Relaxed point defects in AgSiCuZnTe4 (I-4)

Each is one defect in a periodic cell, named by the atoms that it adds and removes. Nearby atoms may have rearranged, and its site needn't be the most stable one. Unless it was free, the lattice is the bulk crystal's, which may come from another functional.

One interstitial H atom (Ag6Cu6HSi6Te24Zn6, charge +1), loosely relaxed in r2SCAN:
49
Lattice="-9.2835 3.0945 -5.8814 -3.0945 9.2835 5.8814 3.0945 9.2835 -5.8814" pbc="T T T"
Cu -6.184 9.274 -8.795
Zn -3.011 12.266 -8.668
Cu -6.24 15.52 -8.738
Te -7.615 7.683 -7.367
Te -4.799 10.878 -7.35
Te -7.599 13.845 -7.367
Si -6.118 6.261 -5.918
Ag -9.282 15.463 -5.862
Ag -9.281 9.3 -5.83
Ag -3.088 9.283 -5.845
Si -6.188 12.386 -5.838
Si -0.007 12.375 -5.811
Ag -3.102 15.483 -5.829
Si -6.204 18.555 -5.819
H -8.391 3.904 -5.269
Te -4.706 7.622 -4.299
Te 1.414 7.551 -4.269
Te -7.676 10.977 -4.328
Te -1.492 10.958 -4.319
Te -4.698 13.796 -4.327
Te -7.689 17.136 -4.331
Te -7.514 4.929 -4.157
Cu -3.101 6.189 -2.899
Zn -6.2 9.319 -2.893
Zn -0.032 9.286 -2.882
Cu -9.287 12.406 -2.925
Cu -3.1 12.381 -2.907
Zn -6.184 15.466 -2.923
Zn -0.017 15.465 -2.902
Cu -3.091 18.543 -2.888
Te -1.709 1.666 -1.516
Te -7.869 7.826 -1.463
Te -1.696 7.795 -1.469
Te -10.66 10.756 -1.504
Te -4.502 10.768 -1.477
Te -7.862 13.984 -1.491
Te -1.691 13.984 -1.48
Te -4.517 16.942 -1.474
Te -4.497 4.584 -1.446
Ag -0.352 18.232 -0.295
Si -3.104 9.281 0.038
Ag -6.194 12.36 0.036
Si -3.129 15.439 0.034
Te -1.611 10.705 1.542
Te -1.612 4.527 1.555
Te -4.579 7.866 1.557
Te -7.785 10.681 1.557
Te -4.612 14.041 1.554
Zn -3.082 12.389 2.935

One interstitial H atom (Ag6Cu6HSi6Te24Zn6, charge -1), relaxed in r2SCAN:
49
Lattice="-9.2835 3.0945 -5.8814 -3.0945 9.2835 5.8814 3.0945 9.2835 -5.8814" pbc="T T T"
Ag -6.171 12.397 -11.639
Cu -6.137 9.352 -8.83
Zn -3.07 12.397 -8.724
Cu -6.234 15.526 -8.702
Te -7.616 7.776 -7.446
Te -4.723 10.883 -7.332
Te -7.619 13.858 -7.332
Si -6.661 5.72 -6.289
Si -6.164 12.373 -5.862
Ag -9.288 15.511 -5.827
Ag -3.131 9.176 -5.728
Te -4.847 7.443 -4.502
Te -7.6 10.905 -4.378
Te -1.473 10.972 -4.36
Te -4.674 13.827 -4.369
Te -7.634 17.191 -4.356
Te 1.464 7.619 -4.34
Te -7.726 4.754 -4.156
Cu -3.165 6.282 -3.012
Zn -6.048 9.168 -3.041
Cu -9.19 12.361 -3.016
Zn -0.011 9.301 -2.914
Cu -3.078 12.4 -2.934
Zn -6.129 15.526 -2.926
Te -7.759 13.95 -1.604
Te -1.618 1.669 -1.476
Te -4.445 4.611 -1.492
Te -1.694 7.806 -1.521
Te -7.846 7.86 -1.497
Te -10.647 10.841 -1.481
Te -4.486 10.75 -1.534
Te -1.666 14.021 -1.505
Te -4.461 17.018 -1.5
H -10.662 14.117 -1.222
Si -3.067 3.118 0.03
Ag -6.147 6.235 0.007
Ag -0.024 6.216 0.016
Si -9.245 9.332 0.019
Si -3.061 9.317 -0.001
Ag -6.152 12.345 -0.014
Si -3.098 15.49 0.005
Te -4.546 7.912 1.538
Te -4.623 14.1 1.484
Te -1.601 4.545 1.574
Te -1.606 10.723 1.552
Te -7.782 10.753 1.561
Zn -3.091 12.501 2.928
Zn -3.059 6.252 2.998
Cu -6.135 9.359 2.97

One interstitial H atom (Ag6Cu6HSi6Te24Zn6, atomic moments summing to 0.6 μB), loosely relaxed in r2SCAN:
49
Lattice="-9.2835 3.0945 -5.8814 -3.0945 9.2835 5.8814 3.0945 9.2835 -5.8814" pbc="T T T"
Cu -6.195 9.317 -8.859
Zn -3.056 12.235 -8.611
Cu -6.325 15.497 -8.632
Te -7.619 7.753 -7.439
Te -4.809 10.805 -7.308
Te -7.681 13.819 -7.281
Si -6.22 6.148 -5.956
Ag -9.285 9.273 -5.855
Ag -3.085 9.219 -5.798
Si -6.188 12.355 -5.84
Si 0.007 12.37 -5.8
Si -6.195 18.585 -5.823
H -8.358 3.902 -5.092
Te -4.641 13.783 -4.4
Te -4.753 7.566 -4.342
Te 1.419 7.606 -4.327
Te -7.665 10.937 -4.343
Te -1.486 10.942 -4.316
Te -7.665 17.157 -4.336
Te -7.544 4.894 -3.897
Cu -9.24 12.404 -2.957
Zn -6.118 15.451 -2.99
Cu -3.119 6.194 -2.924
Zn -6.171 9.276 -2.931
Zn -0.043 9.262 -2.868
Cu -3.099 12.373 -2.907
Zn -0.012 15.475 -2.905
Cu -3.079 18.581 -2.898
Te -7.779 13.998 -1.607
Te -1.683 1.695 -1.525
Te -4.466 4.555 -1.458
Te -7.888 7.842 -1.467
Te -1.716 7.777 -1.464
Te -10.645 10.779 -1.521
Te -4.513 10.762 -1.482
Te -1.69 13.992 -1.485
Te -4.502 16.964 -1.508
Ag -0.272 18.317 -0.278
Ag -6.156 6.22 -0.017
Si -3.103 9.291 0.032
Ag -6.22 12.381 -0.003
Si -3.128 15.466 0.012
Ag -0.05 12.394 0.089
Te -4.583 7.873 1.548
Te -4.626 14.065 1.512
Te -1.6 4.517 1.578
Te -7.791 10.718 1.564
Te -1.642 10.698 1.582
Zn -3.077 12.469 2.933
